Relaxed surfaces of N2Re7C (P3m1)

Miller indices refer to the conventional cell with roughly a = 2.8 Å, c = 16.9 Å. A slab's termination, or an adsorbate's site, needn't be the most stable one. Unless it was free, the lattice is the bulk crystal's, which may come from another functional.

A (11-20) slab with N4Re4 beyond the crystal's formula (C7N18Re53), relaxed in r2SCAN:
78
Lattice="4.9133 0 0 0 16.907 0 0 0 25.8669" pbc="T T F"
N 1.664 0.115 7.407
N 3.263 11.911 7.419
Re 1.949 13.268 7.461
Re 2.958 15.62 7.459
Re 0.728 15.461 8.644
Re 0.853 1.317 8.685
C 0.721 4.902 8.734
Re 4.072 10.637 8.726
N 0.808 12.053 8.704
Re 4.189 13.409 8.653
N 4.106 16.823 8.694
Re 4.218 3.488 8.799
Re 4.194 6.273 8.807
Re 0.609 8.511 8.889
Re 1.664 3.473 10.039
Re 1.661 6.25 10.04
N 1.639 0.059 10.128
Re 3.274 1.39 10.093
C 3.259 4.89 10.063
Re 3.249 8.502 10.101
Re 1.648 10.582 10.085
N 3.255 11.948 10.146
Re 1.626 13.407 10.115
Re 3.284 15.479 10.111
N 4.1 0.008 11.523
Re 0.827 1.408 11.53
Re 4.104 3.489 11.507
C 0.836 4.938 11.513
Re 4.097 6.261 11.508
Re 0.811 8.464 11.526
Re 4.088 10.602 11.543
N 0.817 11.964 11.526
Re 4.101 13.42 11.506
Re 0.81 15.479 11.497
Re 3.286 1.412 12.933
Re 1.663 3.491 12.933
C 3.296 4.93 12.933
Re 1.657 6.266 12.933
Re 3.271 8.47 12.933
Re 1.637 10.576 12.933
N 3.267 12.007 12.933
Re 1.635 13.42 12.933
Re 3.283 15.479 12.933
N 1.647 16.856 12.933
N 4.1 0.008 14.344
Re 0.827 1.408 14.337
Re 0.811 8.464 14.341
Re 4.088 10.602 14.324
N 0.817 11.964 14.341
Re 4.104 3.489 14.36
C 0.836 4.938 14.354
Re 4.097 6.261 14.359
Re 4.101 13.42 14.361
Re 0.81 15.479 14.37
N 1.639 0.059 15.739
N 3.255 11.948 15.721
Re 3.274 1.39 15.774
Re 1.664 3.473 15.828
C 3.259 4.89 15.804
Re 1.661 6.25 15.827
Re 3.249 8.502 15.766
Re 1.648 10.582 15.782
Re 1.626 13.407 15.752
Re 3.284 15.479 15.756
Re 0.609 8.511 16.978
Re 4.218 3.488 17.068
C 0.721 4.902 17.133
Re 4.194 6.273 17.06
Re 4.072 10.637 17.141
Re 0.853 1.317 17.182
N 0.808 12.053 17.163
Re 4.189 13.409 17.214
Re 0.728 15.461 17.223
N 4.106 16.823 17.173
N 3.263 11.911 18.448
Re 1.949 13.268 18.406
Re 2.958 15.62 18.408
N 1.664 0.115 18.46

A (11-20) slab with CN2Re3 beyond the crystal's formula (C8N16Re52), relaxed in r2SCAN:
76
Lattice="4.9133 0 0 0 16.907 0 0 0 24.4485" pbc="T T F"
C 3.208 4.878 7.321
Re 2.995 1.181 7.415
Re 1.767 3.494 7.403
Re 1.771 6.271 7.381
Re 1.91 10.782 7.449
N 1.664 16.763 7.447
Re 3.021 8.515 7.523
N 3.252 12.131 7.464
Re 0.723 1.389 8.641
Re 4.113 3.497 8.636
Re 4.119 6.273 8.629
Re 4.204 10.594 8.644
N 4.096 0.031 8.699
C 0.791 4.879 8.657
Re 0.76 8.466 8.696
N 0.816 11.977 8.731
Re 4.074 13.384 8.726
Re 0.841 15.505 8.726
Re 3.271 1.38 10.094
Re 1.64 3.488 10.096
C 3.294 4.912 10.097
Re 1.644 6.265 10.088
Re 3.271 8.471 10.128
Re 1.637 10.624 10.119
N 3.28 12.021 10.148
Re 1.655 13.434 10.091
Re 3.268 15.47 10.078
N 1.636 16.874 10.134
N 4.096 0.016 11.518
Re 0.814 1.403 11.504
Re 4.104 3.481 11.505
C 0.834 4.936 11.522
Re 4.112 6.266 11.503
Re 0.83 8.473 11.507
Re 4.11 10.594 11.495
N 0.821 11.948 11.529
Re 4.1 13.423 11.535
Re 0.818 15.482 11.532
N 1.639 0.016 12.931
Re 3.271 1.403 12.945
Re 1.647 3.481 12.944
C 3.291 4.936 12.927
Re 1.656 6.266 12.946
Re 3.286 8.473 12.941
N 3.277 11.948 12.919
Re 1.643 13.423 12.913
Re 3.275 15.482 12.916
Re 1.654 10.594 12.954
Re 0.814 8.471 14.32
Re 4.094 10.624 14.329
N 0.823 12.021 14.3
N 4.093 16.874 14.314
Re 0.814 1.38 14.354
Re 4.097 3.488 14.352
C 0.838 4.912 14.352
Re 4.1 6.265 14.361
Re 4.112 13.434 14.357
Re 0.812 15.47 14.37
N 1.64 0.031 15.75
N 3.273 11.977 15.717
Re 1.617 13.384 15.723
Re 3.298 15.505 15.723
Re 3.179 1.389 15.807
Re 1.656 3.497 15.812
C 3.247 4.879 15.791
Re 1.662 6.273 15.82
Re 3.217 8.466 15.753
Re 1.747 10.594 15.805
Re 0.564 8.515 16.926
Re 0.538 1.181 17.033
Re 4.224 3.494 17.045
Re 4.367 10.782 17
N 0.795 12.131 16.984
N 4.121 16.763 17.001
C 0.752 4.878 17.128
Re 4.228 6.271 17.067

A (11-20) slab with N8Re18 beyond the crystal's formula (C5N18Re53), relaxed in r2SCAN:
76
Lattice="4.9133 0 0 0 16.907 0 0 0 25.8669" pbc="T T F"
N 1.627 0.061 7.411
N 3.275 11.903 7.42
Re 1.964 13.28 7.47
Re 2.963 15.629 7.452
Re 0.822 1.373 8.706
Re 4.056 10.667 8.731
N 0.815 12.07 8.704
Re 4.196 13.431 8.654
Re 0.725 15.497 8.654
N 4.093 16.828 8.693
Re 4.244 3.497 8.846
Re 4.263 6.25 8.868
Re 0.666 8.489 8.879
C 3.205 4.915 10.011
Re 3.28 8.449 10.048
N 1.656 0.042 10.128
Re 3.269 1.416 10.054
Re 1.626 3.465 10.067
Re 1.591 6.293 10.071
Re 1.651 10.568 10.084
N 3.258 11.903 10.147
Re 1.63 13.409 10.12
Re 3.283 15.494 10.113
N 4.095 0.021 11.519
Re 0.82 1.402 11.52
Re 4.083 3.494 11.508
C 0.806 4.927 11.491
Re 4.076 6.265 11.517
Re 0.818 8.447 11.517
Re 4.094 10.592 11.548
N 0.825 11.947 11.524
Re 4.107 13.421 11.494
Re 0.811 15.481 11.503
Re 3.271 1.411 12.933
Re 1.636 3.481 12.933
C 3.262 4.92 12.933
Re 1.633 6.256 12.933
Re 3.285 8.461 12.933
Re 1.643 10.565 12.933
N 3.273 12.002 12.933
Re 1.634 13.416 12.933
Re 3.286 15.478 12.933
N 1.643 16.867 12.933
N 4.095 0.021 14.347
Re 0.82 1.402 14.347
Re 0.818 8.447 14.35
Re 4.094 10.592 14.319
N 0.825 11.947 14.343
Re 4.083 3.494 14.359
C 0.806 4.927 14.376
Re 4.076 6.265 14.35
Re 4.107 13.421 14.373
Re 0.811 15.481 14.364
N 1.656 0.042 15.739
N 3.258 11.903 15.72
Re 1.63 13.409 15.747
Re 3.269 1.416 15.813
Re 1.626 3.465 15.8
Re 1.591 6.293 15.796
Re 3.28 8.449 15.819
Re 1.651 10.568 15.783
Re 3.283 15.494 15.753
C 3.205 4.915 15.856
Re 4.244 3.497 17.02
Re 4.263 6.25 16.999
Re 0.666 8.489 16.988
Re 4.056 10.667 17.136
Re 0.822 1.373 17.161
N 0.815 12.07 17.163
Re 4.196 13.431 17.213
Re 0.725 15.497 17.213
N 4.093 16.828 17.173
N 3.275 11.903 18.447
Re 1.964 13.28 18.397
Re 2.963 15.629 18.415
N 1.627 0.061 18.456

A (11-20) slab with N4 beyond the crystal's formula (C7N18Re49), relaxed in r2SCAN:
74
Lattice="4.9133 0 0 0 16.907 0 0 0 25.8669" pbc="T T F"
N 3.573 11.962 7.435
N 1.379 16.888 7.461
Re 0.779 1.184 8.649
C 0.755 4.877 8.725
Re 4.047 10.778 8.695
Re 4.207 13.454 8.668
Re 0.778 15.404 8.688
N 4.104 0.013 8.83
Re 4.247 3.509 8.797
Re 4.211 6.282 8.808
N 0.786 12.023 8.84
Re 0.57 8.507 8.924
Re 1.667 3.488 10.047
Re 1.654 6.264 10.033
Re 3.277 1.397 10.129
C 3.259 4.883 10.053
Re 3.221 8.476 10.089
Re 1.611 10.604 10.123
Re 1.647 13.431 10.088
Re 3.314 15.485 10.084
N 1.688 0.058 10.15
N 3.212 11.923 10.174
N 4.135 0.015 11.549
Re 0.831 1.406 11.53
Re 4.119 3.503 11.505
C 0.842 4.932 11.512
Re 4.092 6.268 11.5
Re 0.787 8.446 11.528
Re 4.104 13.41 11.501
Re 0.829 15.488 11.501
Re 4.068 10.6 11.553
N 0.784 11.958 11.559
Re 3.294 1.424 12.933
Re 1.664 3.499 12.933
C 3.292 4.934 12.933
Re 1.651 6.267 12.933
Re 3.264 8.451 12.933
Re 1.62 10.555 12.933
N 3.238 11.998 12.933
Re 1.634 13.424 12.933
Re 3.301 15.476 12.933
N 1.679 16.851 12.933
N 4.135 0.015 14.318
Re 0.831 1.406 14.337
Re 0.787 8.446 14.339
Re 4.068 10.6 14.314
N 0.784 11.958 14.308
Re 4.119 3.503 14.362
C 0.842 4.932 14.354
Re 4.092 6.268 14.367
Re 4.104 13.41 14.366
Re 0.829 15.488 14.366
N 1.688 0.058 15.716
Re 3.277 1.397 15.738
Re 1.611 10.604 15.744
N 3.212 11.923 15.693
Re 1.667 3.488 15.82
C 3.259 4.883 15.814
Re 1.654 6.264 15.834
Re 3.221 8.476 15.778
Re 1.647 13.431 15.779
Re 3.314 15.485 15.783
Re 0.57 8.507 16.943
N 4.104 0.013 17.037
N 0.786 12.023 17.027
Re 4.247 3.509 17.069
C 0.755 4.877 17.141
Re 4.211 6.282 17.058
Re 0.779 1.184 17.218
Re 4.047 10.778 17.171
Re 4.207 13.454 17.199
Re 0.778 15.404 17.179
N 3.573 11.962 18.432
N 1.379 16.888 18.406

A (11-20) slab with N6Re8 beyond the crystal's formula (C6N18Re50), relaxed in r2SCAN:
74
Lattice="4.9133 0 0 0 16.907 0 0 0 27.2853" pbc="T T F"
N 1.062 12.012 7.515
Re 1.64 10.786 8.693
Re 1.803 13.48 8.715
N 1.752 0.18 8.8
N 3.265 11.978 8.831
Re 3.015 15.656 8.822
Re 3.07 8.322 9.064
Re 0.748 15.405 10.028
Re 0.892 1.262 10.084
C 0.748 4.899 10.143
Re 0.808 8.517 10.104
Re 4.042 10.523 10.126
Re 4.105 13.362 10.099
N 4.14 16.852 10.139
Re 4.228 3.499 10.24
Re 4.179 6.266 10.18
N 0.742 11.863 10.165
Re 1.667 3.476 11.448
N 1.646 0.053 11.546
Re 3.277 1.391 11.526
C 3.264 4.9 11.474
Re 1.641 6.247 11.467
N 3.233 11.971 11.549
Re 1.631 13.404 11.487
Re 3.29 15.487 11.513
Re 3.233 8.467 11.594
Re 1.604 10.578 11.551
Re 0.826 1.405 12.947
Re 4.107 3.484 12.946
C 0.839 4.937 12.921
Re 4.101 6.263 12.939
Re 0.788 8.461 12.929
Re 4.065 10.584 12.946
N 0.785 11.995 12.945
Re 4.084 13.424 12.92
Re 0.821 15.474 12.904
N 4.11 16.871 12.948
Re 3.283 1.405 14.338
Re 1.65 3.484 14.339
Re 1.645 6.263 14.346
Re 1.609 10.584 14.339
N 3.241 11.995 14.341
N 1.654 16.871 14.337
C 3.296 4.937 14.364
Re 3.245 8.461 14.356
Re 1.627 13.424 14.365
Re 3.278 15.474 14.382
N 4.102 0.053 15.739
Re 0.777 8.467 15.692
Re 4.06 10.578 15.734
N 0.776 11.971 15.736
Re 0.82 1.391 15.759
Re 4.124 3.476 15.838
C 0.807 4.9 15.812
Re 4.098 6.247 15.819
Re 4.088 13.404 15.798
Re 0.833 15.487 15.772
Re 1.772 3.499 17.045
C 3.205 4.899 17.142
Re 1.723 6.266 17.105
N 3.199 11.863 17.12
N 1.683 16.852 17.146
Re 3.349 1.262 17.201
Re 3.265 8.517 17.181
Re 1.585 10.523 17.16
Re 1.649 13.362 17.186
Re 3.205 15.405 17.257
Re 0.613 8.322 18.221
N 4.209 0.18 18.485
N 0.809 11.978 18.454
Re 0.559 15.656 18.463
Re 4.097 10.786 18.592
Re 4.259 13.48 18.57
N 3.519 12.012 19.771

A (11-20) slab with N8Re14 beyond the crystal's formula (C5N18Re49), relaxed in r2SCAN:
72
Lattice="4.9133 0 0 0 16.907 0 0 0 25.8669" pbc="T T F"
N 1.349 16.882 7.438
N 3.604 12.067 7.518
Re 0.829 15.69 8.646
Re 0.714 1.49 8.704
Re 4.081 10.774 8.727
Re 4.27 13.462 8.714
Re 4.168 3.486 8.8
N 4.113 16.884 8.825
Re 4.252 6.249 8.872
Re 0.632 8.487 8.893
N 0.842 12.044 8.852
Re 3.261 1.393 10.045
C 3.181 4.911 10.02
Re 3.253 8.419 10.034
Re 1.599 3.471 10.078
Re 1.577 6.295 10.078
Re 1.641 10.574 10.098
Re 1.672 13.405 10.117
Re 3.314 15.465 10.129
N 3.236 11.901 10.193
N 1.702 16.805 10.156
N 4.123 0.004 11.544
Re 0.818 1.385 11.49
Re 4.065 3.479 11.498
C 0.786 4.904 11.49
Re 4.057 6.246 11.517
Re 0.805 8.428 11.519
Re 4.127 13.386 11.505
Re 0.832 15.475 11.547
Re 4.086 10.563 11.551
N 0.804 11.923 11.558
N 1.67 0.022 12.933
Re 3.281 1.393 12.933
Re 1.616 3.466 12.933
C 3.242 4.896 12.933
Re 1.612 6.242 12.933
Re 3.279 8.424 12.933
Re 1.64 10.53 12.933
N 3.261 11.946 12.933
Re 1.65 13.388 12.933
Re 3.293 15.447 12.933
N 4.123 0.004 14.323
Re 4.057 6.246 14.35
Re 0.805 8.428 14.347
Re 4.086 10.563 14.316
N 0.804 11.923 14.309
Re 0.832 15.475 14.32
Re 0.818 1.385 14.376
Re 4.065 3.479 14.369
C 0.786 4.904 14.377
Re 4.127 13.386 14.362
N 3.236 11.901 15.674
Re 1.672 13.405 15.75
Re 3.314 15.465 15.738
N 1.702 16.805 15.711
Re 3.261 1.393 15.822
Re 1.599 3.471 15.788
C 3.181 4.911 15.847
Re 1.577 6.295 15.788
Re 3.253 8.419 15.833
Re 1.641 10.574 15.769
Re 4.252 6.249 16.995
Re 0.632 8.487 16.974
N 0.842 12.044 17.015
N 4.113 16.884 17.042
Re 4.168 3.486 17.067
Re 4.081 10.774 17.14
Re 0.714 1.49 17.163
Re 4.27 13.462 17.153
Re 0.829 15.69 17.221
N 3.604 12.067 18.349
N 1.349 16.882 18.429

A (11-20) slab with CN2Re beyond the crystal's formula (C8N16Re50), relaxed in r2SCAN:
74
Lattice="4.9133 0 0 0 16.907 0 0 0 24.4485" pbc="T T F"
C 3.185 4.899 7.311
Re 2.985 1.184 7.418
Re 1.76 3.494 7.405
Re 1.742 6.281 7.39
N 3.551 12.087 7.506
N 1.668 16.754 7.453
Re 3.097 8.56 7.609
Re 0.719 1.405 8.649
Re 4.102 3.526 8.631
C 0.768 4.918 8.624
Re 4.072 6.317 8.619
N 4.091 0.037 8.701
Re 0.824 8.441 8.688
Re 4.094 10.599 8.675
Re 4.243 13.296 8.683
Re 0.839 15.532 8.742
N 0.89 12.053 8.814
Re 3.265 1.394 10.088
Re 1.622 3.504 10.09
C 3.275 4.915 10.091
Re 1.602 6.279 10.084
Re 1.616 10.639 10.059
N 3.278 12.014 10.148
Re 1.7 13.447 10.125
Re 3.302 15.469 10.079
N 1.656 16.861 10.145
Re 3.232 8.447 10.158
N 4.101 0.035 11.511
Re 0.809 1.413 11.502
Re 4.087 3.491 11.505
C 0.807 4.929 11.521
Re 4.079 6.271 11.509
Re 0.798 8.467 11.507
Re 4.084 10.579 11.513
N 0.809 11.924 11.528
Re 4.14 13.41 11.535
Re 0.837 15.49 11.56
N 1.644 0.035 12.937
Re 3.266 1.413 12.946
Re 1.63 3.491 12.943
C 3.264 4.929 12.928
Re 1.623 6.271 12.939
Re 3.254 8.467 12.942
Re 1.627 10.579 12.935
N 3.266 11.924 12.92
Re 1.683 13.41 12.914
Re 3.293 15.49 12.889
Re 0.775 8.447 14.291
N 0.821 12.014 14.3
Re 4.156 13.447 14.324
N 4.113 16.861 14.303
Re 0.808 1.394 14.36
Re 4.078 3.504 14.359
C 0.818 4.915 14.358
Re 4.058 6.279 14.365
Re 4.073 10.639 14.389
Re 0.845 15.469 14.37
N 3.346 12.053 15.635
N 1.635 0.037 15.748
Re 3.295 15.532 15.707
Re 3.175 1.405 15.799
Re 1.645 3.526 15.818
C 3.224 4.918 15.825
Re 1.615 6.317 15.83
Re 3.281 8.441 15.76
Re 1.637 10.599 15.774
Re 1.786 13.296 15.766
Re 0.641 8.56 16.839
N 1.094 12.087 16.943
Re 0.528 1.184 17.031
Re 4.216 3.494 17.043
N 4.125 16.754 16.995
C 0.728 4.899 17.138
Re 4.199 6.281 17.059

A (11-20) slab with N4Re2 beyond the crystal's formula (C7N18Re51), relaxed in r2SCAN:
76
Lattice="4.9133 0 0 0 16.907 0 0 0 25.8669" pbc="T T F"
N 1.652 0.079 7.428
N 3.578 12.013 7.449
Re 3.209 1.229 7.513
Re 4.262 13.498 8.649
N 4.127 0.042 8.723
Re 0.785 1.4 8.673
Re 4.097 3.417 8.703
C 0.697 4.85 8.732
Re 4.038 10.81 8.699
Re 0.868 15.52 8.686
Re 4.224 6.245 8.788
N 0.797 12.048 8.836
Re 0.542 8.518 8.941
Re 1.638 6.246 10.023
Re 3.281 1.37 10.15
Re 1.632 3.494 10.068
C 3.242 4.901 10.06
Re 3.194 8.476 10.079
Re 1.606 10.612 10.119
Re 1.667 13.449 10.08
Re 3.315 15.456 10.059
N 1.693 16.86 10.146
N 3.219 11.904 10.195
N 4.129 0.004 11.529
Re 0.829 1.401 11.507
Re 4.089 3.478 11.509
C 0.81 4.922 11.513
Re 4.065 6.248 11.506
Re 0.782 8.438 11.523
Re 4.116 13.406 11.488
Re 0.851 15.484 11.522
Re 4.067 10.585 11.557
N 0.786 11.963 11.556
Re 3.295 1.394 12.933
Re 1.642 3.48 12.933
C 3.275 4.904 12.933
Re 1.631 6.252 12.933
Re 3.247 8.438 12.933
Re 1.61 10.553 12.933
N 3.246 11.981 12.933
Re 1.645 13.416 12.933
Re 3.303 15.463 12.933
N 1.671 16.886 12.933
N 4.129 0.004 14.338
Re 0.782 8.438 14.344
Re 4.067 10.585 14.31
N 0.786 11.963 14.311
Re 0.851 15.484 14.345
Re 0.829 1.401 14.36
Re 4.089 3.478 14.358
C 0.81 4.922 14.354
Re 4.065 6.248 14.36
Re 4.116 13.406 14.379
Re 3.281 1.37 15.717
Re 1.606 10.612 15.748
N 3.219 11.904 15.672
N 1.693 16.86 15.721
Re 1.632 3.494 15.799
C 3.242 4.901 15.806
Re 1.638 6.246 15.844
Re 3.194 8.476 15.787
Re 1.667 13.449 15.786
Re 3.315 15.456 15.808
Re 0.542 8.518 16.926
N 0.797 12.048 17.031
N 4.127 0.042 17.144
C 0.697 4.85 17.135
Re 4.224 6.245 17.079
Re 0.785 1.4 17.194
Re 4.097 3.417 17.164
Re 4.038 10.81 17.168
Re 4.262 13.498 17.218
Re 0.868 15.52 17.181
N 1.652 0.079 18.439
Re 3.209 1.229 18.354
N 3.578 12.013 18.418

A (11-20) slab with N10Re22 beyond the crystal's formula (C4N18Re50), relaxed in r2SCAN:
72
Lattice="4.9133 0 0 0 16.907 0 0 0 27.2853" pbc="T T F"
N 1.069 12.02 7.526
Re 1.645 10.779 8.703
Re 1.794 13.472 8.711
N 1.715 0.107 8.82
N 3.267 12 8.84
Re 3.022 15.654 8.827
Re 3.11 8.289 9.075
Re 0.746 15.433 10.028
Re 0.865 1.305 10.113
Re 0.826 8.498 10.098
Re 4.044 10.522 10.117
Re 4.114 13.368 10.117
N 4.137 16.846 10.129
Re 4.204 6.266 10.229
N 0.741 11.851 10.169
Re 4.229 3.503 10.288
C 3.208 4.915 11.425
Re 3.28 1.414 11.495
Re 1.62 3.466 11.47
Re 1.594 6.283 11.468
Re 1.646 13.411 11.48
Re 3.293 15.499 11.519
N 1.664 0.064 11.551
Re 3.249 8.447 11.589
Re 1.615 10.579 11.559
N 3.242 11.96 11.551
Re 4.083 3.49 12.948
C 0.802 4.936 12.884
Re 0.805 8.454 12.924
Re 4.072 10.583 12.943
N 0.794 11.988 12.945
Re 4.093 13.425 12.923
Re 0.829 15.477 12.901
N 4.112 16.879 12.946
Re 0.823 1.409 12.95
Re 4.068 6.258 12.962
Re 3.279 1.409 14.335
Re 1.626 3.49 14.337
Re 1.611 6.258 14.324
Re 1.615 10.583 14.342
N 3.25 11.988 14.34
N 1.655 16.879 14.339
C 3.259 4.936 14.401
Re 3.262 8.454 14.361
Re 1.636 13.425 14.362
Re 3.285 15.477 14.384
N 4.121 0.064 15.734
Re 0.793 8.447 15.697
Re 4.071 10.579 15.726
N 0.785 11.96 15.735
Re 0.823 1.414 15.79
Re 4.077 3.466 15.815
Re 4.051 6.283 15.817
Re 4.103 13.411 15.805
Re 0.837 15.499 15.767
C 0.751 4.915 15.861
Re 1.772 3.503 16.997
Re 1.747 6.266 17.056
N 3.198 11.851 17.116
Re 3.322 1.305 17.172
Re 3.283 8.498 17.188
Re 1.587 10.522 17.168
Re 1.657 13.368 17.168
N 1.68 16.846 17.157
Re 3.203 15.433 17.258
Re 0.653 8.289 18.21
N 0.811 12 18.445
N 4.171 0.107 18.465
Re 0.565 15.654 18.458
Re 4.102 10.779 18.582
Re 4.251 13.472 18.574
N 3.525 12.02 19.76

A (11-20) slab with N6Re6 beyond the crystal's formula (C6N18Re48), relaxed in r2SCAN:
72
Lattice="4.9133 0 0 0 16.907 0 0 0 27.2853" pbc="T T F"
N 1.281 0.117 7.561
Re 0.591 15.528 8.664
N 0.743 11.884 8.818
Re 4.349 13.246 8.841
N 3.955 16.696 8.8
Re 0.922 1.341 8.86
Re 3.433 1.347 10.045
Re 1.685 13.456 10.025
Re 1.791 3.495 10.15
C 3.241 4.912 10.133
Re 1.578 10.689 10.13
N 3.214 12.053 10.124
Re 3.197 15.457 10.143
N 1.707 0.132 10.203
Re 1.779 6.257 10.234
Re 3.079 8.526 10.308
Re 4.159 6.258 11.442
N 4.125 0.045 11.539
Re 4.155 3.503 11.469
C 0.858 4.892 11.492
Re 0.812 8.499 11.501
Re 4.087 10.581 11.52
Re 4.067 13.393 11.532
Re 0.776 15.478 11.452
Re 0.864 1.414 11.597
N 0.79 11.896 11.571
Re 3.319 1.413 12.922
C 3.333 4.945 12.924
Re 1.674 6.273 12.945
Re 3.274 8.46 12.934
Re 1.617 13.424 12.891
Re 3.281 15.48 12.927
Re 1.697 3.505 12.951
Re 1.626 10.587 12.98
N 3.246 12.026 12.951
N 1.673 16.892 12.958
Re 4.153 3.505 14.335
Re 4.131 6.273 14.34
Re 4.083 10.587 14.305
N 0.789 12.026 14.335
N 4.13 16.892 14.327
Re 0.862 1.413 14.363
C 0.876 4.945 14.361
Re 0.817 8.46 14.351
Re 4.073 13.424 14.394
Re 0.824 15.48 14.359
N 1.669 0.045 15.746
Re 3.321 1.414 15.688
N 3.247 11.896 15.714
Re 1.698 3.503 15.816
C 3.314 4.892 15.794
Re 1.702 6.258 15.843
Re 3.269 8.499 15.784
Re 1.631 10.581 15.765
Re 1.61 13.393 15.753
Re 3.232 15.478 15.833
Re 0.622 8.526 16.977
N 4.164 0.132 17.082
Re 4.248 3.495 17.135
Re 4.236 6.257 17.051
Re 0.741 15.457 17.142
Re 0.977 1.347 17.241
C 0.784 4.912 17.152
Re 4.034 10.689 17.155
N 0.758 12.053 17.161
Re 4.142 13.456 17.26
Re 3.379 1.341 18.425
Re 1.893 13.246 18.444
N 3.2 11.884 18.467
N 1.498 16.696 18.485
Re 3.048 15.528 18.622
N 3.738 0.117 19.725

A (11-20) slab with CN4Re3 beyond the crystal's formula (C8N18Re52), relaxed in r2SCAN:
78
Lattice="4.9133 0 0 0 16.907 0 0 0 27.2853" pbc="T T F"
N 1.13 11.976 7.481
Re 1.616 10.775 8.72
Re 1.818 13.463 8.699
N 1.732 0.15 8.823
Re 1.82 6.137 8.793
N 3.286 12.061 8.839
Re 3.02 15.658 8.826
C 3.151 4.751 8.886
Re 2.992 8.425 8.958
Re 0.755 15.432 10.028
Re 0.895 1.306 10.109
Re 4.124 3.516 10.101
C 0.815 4.922 10.131
Re 4.128 6.271 10.087
Re 0.724 8.475 10.093
Re 4.059 10.57 10.107
Re 4.114 13.403 10.131
N 4.148 16.849 10.127
N 0.751 11.897 10.186
N 1.657 0.063 11.547
Re 3.294 1.419 11.5
Re 1.672 3.47 11.502
C 3.294 4.866 11.524
Re 1.621 6.245 11.523
Re 1.648 13.419 11.481
Re 3.289 15.509 11.519
Re 3.246 8.453 11.551
Re 1.61 10.589 11.563
N 3.239 11.963 11.554
C 0.821 4.925 12.928
Re 4.094 6.254 12.925
Re 0.793 8.456 12.926
Re 4.073 10.579 12.931
N 0.791 11.973 12.949
Re 4.085 13.427 12.92
Re 0.825 15.478 12.898
N 4.111 16.878 12.946
Re 0.824 1.398 12.953
Re 4.104 3.479 12.95
Re 3.28 1.398 14.332
Re 1.648 3.479 14.335
N 3.248 11.973 14.336
N 1.654 16.878 14.34
C 3.278 4.925 14.357
Re 1.637 6.254 14.36
Re 3.25 8.456 14.36
Re 1.616 10.579 14.354
Re 1.628 13.427 14.365
Re 3.282 15.478 14.387
N 4.114 0.063 15.738
Re 0.79 8.453 15.735
Re 4.066 10.589 15.722
N 0.782 11.963 15.731
Re 0.837 1.419 15.785
Re 4.129 3.47 15.784
C 0.838 4.866 15.761
Re 4.078 6.245 15.762
Re 4.105 13.419 15.804
Re 0.833 15.509 15.766
N 3.208 11.897 17.099
Re 3.352 1.306 17.176
Re 1.667 3.516 17.184
C 3.272 4.922 17.154
Re 1.671 6.271 17.198
Re 3.181 8.475 17.192
Re 1.602 10.57 17.178
Re 1.657 13.403 17.154
N 1.692 16.849 17.159
Re 3.212 15.432 17.257
Re 0.536 8.425 18.327
C 0.694 4.751 18.399
N 0.829 12.061 18.446
N 4.189 0.15 18.462
Re 4.277 6.137 18.492
Re 0.563 15.658 18.459
Re 4.072 10.775 18.565
Re 4.275 13.463 18.586
N 3.587 11.976 19.804

A (11-20) slab with C2N4Re6 beyond the crystal's formula (C8N16Re48), relaxed in r2SCAN:
72
Lattice="4.9133 0 0 0 16.907 0 0 0 24.4485" pbc="T T F"
Re 1.853 6.12 7.349
N 3.24 12.117 7.45
C 3.174 4.749 7.458
Re 1.919 10.767 7.45
N 1.352 16.904 7.484
Re 2.994 8.448 7.563
Re 4.189 10.562 8.643
Re 0.851 1.24 8.703
Re 4.152 3.54 8.69
C 0.838 4.954 8.722
Re 4.144 6.292 8.676
Re 0.735 8.45 8.703
N 0.796 11.937 8.714
Re 4.075 13.364 8.717
Re 0.649 15.458 8.669
N 4.098 16.826 8.813
Re 3.32 1.414 10.076
Re 1.697 3.485 10.078
C 3.319 4.869 10.104
Re 1.651 6.266 10.109
Re 3.28 8.483 10.146
Re 1.626 10.632 10.121
Re 1.618 13.457 10.074
Re 3.242 15.469 10.104
N 1.697 0.095 10.171
N 3.252 12.045 10.162
N 4.132 0.008 11.525
Re 0.838 1.415 11.542
Re 4.128 3.502 11.536
C 0.851 4.946 11.507
Re 4.121 6.281 11.506
Re 0.83 8.482 11.501
Re 4.094 10.599 11.499
N 0.802 11.951 11.52
Re 0.805 15.501 11.497
Re 4.09 13.426 11.563
N 1.675 0.008 12.924
Re 3.295 1.415 12.907
Re 1.671 3.502 12.912
C 3.308 4.946 12.942
Re 1.664 6.281 12.942
Re 3.287 8.482 12.947
Re 1.637 10.599 12.949
N 3.258 11.951 12.928
Re 1.633 13.426 12.886
Re 3.262 15.501 12.952
N 4.154 0.095 14.278
C 0.863 4.869 14.344
Re 4.107 6.266 14.34
Re 0.823 8.483 14.303
Re 4.083 10.632 14.328
N 0.795 12.045 14.287
Re 0.785 15.469 14.344
Re 0.864 1.414 14.373
Re 4.154 3.485 14.37
Re 4.074 13.457 14.375
N 1.641 16.826 15.635
Re 3.307 1.24 15.745
C 3.294 4.954 15.727
Re 3.192 8.45 15.746
N 3.253 11.937 15.735
Re 1.619 13.364 15.732
Re 1.696 3.54 15.758
Re 1.688 6.292 15.772
Re 1.733 10.562 15.806
Re 3.106 15.458 15.78
Re 0.537 8.448 16.885
C 0.718 4.749 16.99
Re 4.375 10.767 16.998
N 0.783 12.117 16.999
N 3.809 16.904 16.964
Re 4.31 6.12 17.099
